Relaxed structures from a DFT study of one He atom in amorphous TiO2

They can include metastable forms, forms that only their symmetry keeps from distorting, and reference structures, such as a clean host or a free molecule. Many lattices were held, and may come from another functional. Learned potentials proposed many of the starting structures, and made any amorphous part.

A cell of the film with one added He (1 He, 72 O and 36 Ti atoms), relaxed in r2SCAN+rVV10:
109
Lattice="10.5975 0.0879 -0.1229 0.0894 10.5452 -0.0913 -0.128 -0.0892 11.1248" pbc="T T T"
Ti 2.927 2.252 0.014
O 5.214 6.208 -0.04
O 9.856 7.142 -0.002
Ti 10.536 8.762 0.009
O 8.78 9.54 0.017
Ti 6.605 4.933 0.085
O 10.485 4.612 0.417
O 7.143 1.047 0.639
O 3.598 4.042 0.663
O 1.331 2.348 0.892
O 3.978 8.556 0.939
Ti 10.32 1.412 0.959
O 4.353 1.665 1.056
O 0.714 10.277 1.137
O 6.808 3.499 1.234
O 6.597 8.253 1.22
Ti 2.641 6.991 1.534
Ti 7.746 9.864 1.474
O 1.093 8.008 1.563
Ti 5.888 1.852 1.906
O 7.184 5.793 2.034
Ti 0.583 4.047 2.129
O 1.911 5.389 2.132
O 9.05 0.436 2.253
O 9.864 2.729 2.268
O 5.976 10.563 2.411
O 4.152 6.166 2.51
Ti 4.455 9.438 2.477
O 2.945 0.093 2.832
Ti 1.41 9.563 2.797
Ti 3.515 4.42 2.915
O 5.091 3.433 2.985
O 8.237 8.791 3.005
Ti 6.812 4.295 3.139
Ti 6.96 7.319 3.13
O 2.929 8.244 3.126
O 2.134 3.104 3.213
O 7.298 2.256 3.399
O 10.427 5.032 3.444
Ti 8.969 1.651 3.631
O 5.356 8.206 3.664
O 0.749 0.661 3.818
O 0.4 8.77 4.142
Ti 2.347 1.539 4.154
O 6.023 5.766 4.302
Ti 3.946 6.925 4.311
O 8.044 4.419 4.517
O 8.086 7.128 4.638
O 3.5 4.975 4.656
O 4.055 1.281 4.817
Ti 9.175 8.664 4.804
O 8.897 0.265 5.013
O 9.944 2.684 4.993
O 2.197 6.877 4.995
Ti 9.951 4.503 5.063
He 5.329 3.253 5.326
O 6.258 10.158 5.376
O 3.119 9.443 5.54
Ti 1.561 8.524 5.796
O 1.719 1.908 5.899
Ti 7.171 5.598 5.893
O 10.32 7.635 5.94
Ti 4.545 0.123 6.1
O 4.307 6.793 6.225
Ti -0.007 1.09 6.335
O 0.874 4.968 6.372
O 9.006 5.432 6.481
Ti 2.784 5.558 6.492
O 8.334 9.029 6.473
Ti 7.512 0.269 6.555
O 0.625 9.999 6.567
O 6.091 1.523 6.977
O 3.276 3.831 6.995
O 6.646 7.095 6.956
O 6.526 4.331 7.071
O 8.931 1.494 7.186
Ti 10.445 6.384 7.276
O 1.796 7.338 7.376
O 4.888 9.3 7.542
O 3.483 0.92 7.65
Ti 2.409 2.396 7.66
Ti 4.86 7.492 7.89
O 0.611 1.918 8.068
Ti 7.701 8.191 8.078
Ti 6.1 2.953 8.206
O 7.518 10.131 8.446
O 3.582 5.973 8.485
O 9.1 7.201 8.457
Ti 9.508 2.368 8.788
O 9.64 4.09 8.817
O 0.668 5.953 9.113
Ti 4.14 10.361 9.14
O 7.519 2.367 9.163
Ti 2.047 7.302 9.293
O 6.255 7.627 9.256
O 5.233 1.419 9.376
O 3.726 8.343 9.42
O 2.754 3.229 9.503
O 5.413 4.058 9.736
O 0.907 8.613 9.817
Ti 6.789 0.661 9.95
O 2.722 0.55 10.191
Ti 3.698 4.792 10.173
Ti 9.737 5.498 10.174
O 7.881 5.315 10.339
O 9.615 1.463 10.407
O 5.566 9.846 10.361
O 2.535 6.322 10.865
Ti 5.329 7.992 10.908
